Relaxed surfaces of SiBeCo2 (Fm-3m)

Miller indices refer to the conventional cell with roughly a = 5.3 Å. A slab's termination, or an adsorbate's site, needn't be the most stable one. Unless it was free, the lattice is the bulk crystal's, which may come from another functional.

A (110) slab (6 Be, 12 Co and 6 Si atoms), relaxed in r2SCAN:
24
Lattice="3.7714 0 0 0 5.2824 0 0 0 23.4485" pbc="T T F"
Co 0 1.324 7.012
Si 1.886 2.641 6.973
Co 0 3.959 7.011
Be 1.886 0 7.068
Si 0 0 8.847
Be 0 2.641 8.841
Co 1.886 1.329 8.943
Co 1.886 3.953 8.943
Be 1.886 0 10.793
Co 0 1.32 10.779
Si 1.886 2.641 10.803
Co 0 3.963 10.779
Si 0 0 12.646
Co 1.886 1.322 12.669
Be 0 2.641 12.655
Co 1.886 3.961 12.669
Co 0 1.312 14.505
Co 0 3.971 14.506
Be 1.886 0 14.607
Si 1.886 2.641 14.602
Co 1.886 1.317 16.437
Be 0 2.641 16.381
Co 1.886 3.965 16.437
Si 0 0 16.476

A (331) slab (18 Be, 36 Co and 18 Si atoms, net moment 2.9 μB), relaxed in r2SCAN:
72
Lattice="3.7714 0 0 0 16.2898 0 0 0 25.0268" pbc="T T F"
Be 0 12.842 7.284
Co 0 6.147 7.439
Co 1.886 14.174 7.468
Si 1.886 7.484 7.586
Si 0 15.418 7.58
Co 1.886 0.412 7.943
Co 0 8.641 8.02
Be 1.886 9.926 8.176
Be 0 1.656 8.254
Co 1.886 2.97 8.527
Co 0 11.094 8.672
Si 1.886 12.305 8.656
Si 0 4.227 8.781
Co 1.886 5.578 9.074
Co 0 13.676 9.228
Be 0 6.906 9.512
Be 1.886 15 9.463
Co 1.886 8.141 9.814
Co 0 16.244 9.805
Si 1.886 1.264 10.022
Si 0 9.406 10.137
Co 0 2.543 10.392
Co 1.886 10.697 10.437
Be 1.886 3.83 10.596
Be 0 11.959 10.719
Co 0 5.109 10.95
Co 1.886 13.242 10.97
Si 1.886 6.391 11.237
Si 0 14.534 11.318
Co 0 7.683 11.634
Co 1.886 15.828 11.601
Be 0 0.827 11.915
Be 1.886 8.988 11.923
Co 1.886 2.109 12.19
Co 0 10.254 12.271
Si 0 3.383 12.496
Si 1.886 11.547 12.53
Co 1.886 4.676 12.756
Co 0 12.821 12.836
Be 0 5.942 13.104
Be 1.886 14.103 13.112
Co 1.886 7.247 13.392
Co 0 15.392 13.426
Si 1.886 0.396 13.709
Si 0 8.539 13.789
Co 0 1.688 14.057
Co 1.886 9.821 14.077
Be 1.886 2.971 14.308
Be 0 11.101 14.43
Co 0 4.233 14.589
Co 1.886 12.387 14.635
Si 1.886 5.524 14.89
Si 0 13.667 15.004
Co 0 6.789 15.212
Co 1.886 14.976 15.221
Be 1.886 8.024 15.515
Be 0 16.22 15.564
Co 1.886 1.254 15.799
Co 0 9.352 15.953
Si 1.886 10.703 16.246
Si 0 2.625 16.371
Co 1.886 3.836 16.355
Co 0 11.96 16.5
Be 1.886 13.274 16.773
Be 0 5.004 16.85
Co 1.886 6.289 17.006
Co 0 14.518 17.084
Si 0 7.446 17.441
Si 1.886 15.802 17.447
Co 0 0.756 17.558
Co 1.886 8.783 17.588
Be 1.886 2.088 17.743

A (111) slab (8 Be, 16 Co and 8 Si atoms), relaxed in r2SCAN with the first 12 atoms held:
32
Lattice="3.7714 0 0 0 6.4906 0 0 0 25.5302" pbc="T T F"
Co 0 2.087 10.847
Co 1.886 5.332 10.847
Si 1.886 3.162 11.614
Si 0 6.407 11.614
Co 1.886 0.991 12.381
Co 0 4.236 12.381
Be 0 2.066 13.149
Be 1.886 5.311 13.149
Co 1.886 3.141 13.916
Co 0 6.386 13.916
Si 1.886 0.97 14.683
Si 0 4.215 14.683
Be 1.886 3.173 7.244
Be 0 6.419 7.244
Co 1.886 1.003 7.922
Co 0 4.248 7.922
Si 0 2.085 8.359
Si 1.886 5.33 8.359
Co 1.886 3.17 9.375
Co 0 6.415 9.375
Be 1.886 1.005 10.098
Be 0 4.25 10.098
Co 0 2.053 15.43
Co 1.886 5.298 15.43
Be 1.886 3.13 16.199
Be 0 6.376 16.199
Co 1.886 0.965 16.977
Co 0 4.21 16.977
Si 0 2.038 17.736
Si 1.886 5.283 17.736
Co 1.886 3.096 18.406
Co 0 6.342 18.406

A (210) slab (20 Be, 40 Co and 20 Si atoms), relaxed in r2SCAN:
80
Lattice="5.3336 0 0 0 11.8348 0 0 0 25.9231" pbc="T T F"
Si 0 9.285 7.127
Be 2.667 9.285 7.211
Co 1.373 1.869 7.616
Co 3.961 1.869 7.616
Co 1.331 7.619 7.68
Co 4.002 7.619 7.68
Si 2.667 0.026 8.126
Be 0 0.06 8.173
Si 0 5.836 8.168
Be 2.667 5.853 8.247
Co 1.332 4.094 8.766
Co 4.002 4.094 8.766
Co 1.339 10.077 8.777
Co 3.995 10.077 8.777
Si 0 2.321 9.396
Be 2.667 2.333 9.405
Be 0 8.24 9.384
Si 2.667 8.232 9.385
Co 1.337 0.535 10.011
Co 3.996 0.535 10.011
Co 1.328 6.458 10.011
Co 4.005 6.458 10.011
Be 0 4.652 10.503
Si 2.667 4.654 10.512
Si 0 10.607 10.586
Be 2.667 10.607 10.581
Co 1.333 2.886 11.199
Co 4.001 2.886 11.199
Co 1.335 8.822 11.173
Co 3.999 8.822 11.173
Be 0 1.113 11.783
Si 2.667 1.114 11.787
Si 0 7.028 11.767
Be 2.667 7.024 11.758
Co 1.336 5.243 12.344
Co 3.998 5.243 12.344
Co 1.335 11.162 12.387
Co 3.999 11.162 12.387
Si 0 3.468 12.962
Be 2.667 3.468 12.962
Be 0 9.385 12.961
Si 2.667 9.385 12.962
Co 1.335 7.608 13.536
Co 3.999 7.608 13.536
Co 1.336 1.693 13.579
Co 3.998 1.693 13.579
Be 0 5.823 14.141
Si 2.667 5.822 14.136
Si 0 11.742 14.156
Be 2.667 11.746 14.165
Co 1.333 4.05 14.724
Co 4.001 4.05 14.724
Co 1.335 9.948 14.751
Co 3.999 9.948 14.751
Si 0 8.163 15.338
Be 2.667 8.164 15.342
Be 0 2.283 15.42
Si 2.667 2.282 15.412
Co 1.328 0.478 15.912
Co 4.005 0.478 15.912
Co 1.337 6.4 15.912
Co 3.996 6.4 15.912
Si 0 4.615 16.527
Be 2.667 4.603 16.518
Be 0 10.53 16.539
Si 2.667 10.538 16.537
Co 1.339 8.694 17.146
Co 3.995 8.694 17.146
Co 1.331 2.842 17.157
Co 4.002 2.842 17.157
Be 2.667 1.083 17.676
Si 0 1.1 17.755
Be 0 6.875 17.75
Si 2.667 6.911 17.798
Co 1.332 11.152 18.243
Co 4.002 11.152 18.243
Co 1.373 5.067 18.307
Co 3.961 5.067 18.307
Be 2.667 9.486 18.712
Si 0 9.486 18.796
